Ba2SrMg2As4 (C2/m)

Ba2SrMg2As4 was derived from Ba3Mg2As4 (C2/m; itself a constructed crystal) by replacing 33.3% of the Ba by Sr in an ordered pattern.

r2SCAN: meta-GGA DFT (VASP), gave the structure
HSE06: hybrid DFT (VASP), at the r2SCAN geometry
PBEsol: plane-wave DFT (VASP), relaxed for itself
PET-OMat-S: machine-learned potential, relaxed for itself

Computing times, on virtual CPUs of a shared AMD EPYC server
Method | k-points | One run
r2SCAN (VASP) | 6×4×6 | not given
r2SCAN (GPAW) | 6×4×6 | 14 min on 8 CPUs
PBEsol (VASP) | 6×4×6 | not given
TPSS (VASP) | 6×4×6 | not given
Hartree-Fock (VASP) | 3×2×3 | not given
HSE06 (VASP) | 3×2×3 | not given
PET-OMat-S | n/a | under 1 s on 1 CPU
One run is the wall time to compute the 9-atom cell from scratch, at fixed geometry with those k-points, plus any analysis of its bands, orbitals and charges, which differs between methods.

Property | Method and value
Band gap (eV) | r2SCAN gives 0.13, HSE06 gives 0.50, PBEsol gives 0.00
Formation energy (eV/atom) | r2SCAN gives −1.213, PBEsol gives −1.012, PET-OMat-S gives −0.984
Volume per atom (Å³) | r2SCAN gives 28.58, PBEsol gives 27.68, PET-OMat-S gives 29.12
Bulk modulus (GPa) | PET-OMat-S gives 39

Hartree-Fock typically makes a semiconductor's gap 5.9 eV too wide. Hartree-Fock in the program VASP disagrees on the band gap, giving 5.82 eV.

At 0 K, PET-OMat-S finds no imaginary vibration in a supercell of 72 atoms. Its r2SCAN energy of mixing from Ba3Mg2As4 and Sr3Mg2As4 in the C2/m structure is −13 meV/atom.

{"space_group": "C2/m (No. 12)", "abc_angstrom": [16.827, 4.605, 7.117], "angles": [90, 111.16, 90], "sites": [["Mg", "4i", 0.325, 0, 0.023], ["As", "4i", 0.2023, 0, 0.1768], ["As", "4i", 0.4878, 0, 0.3147], ["Sr", "2a", 0, 0, 0], ["Ba", "4i", 0.1399, 0, 0.5688]]}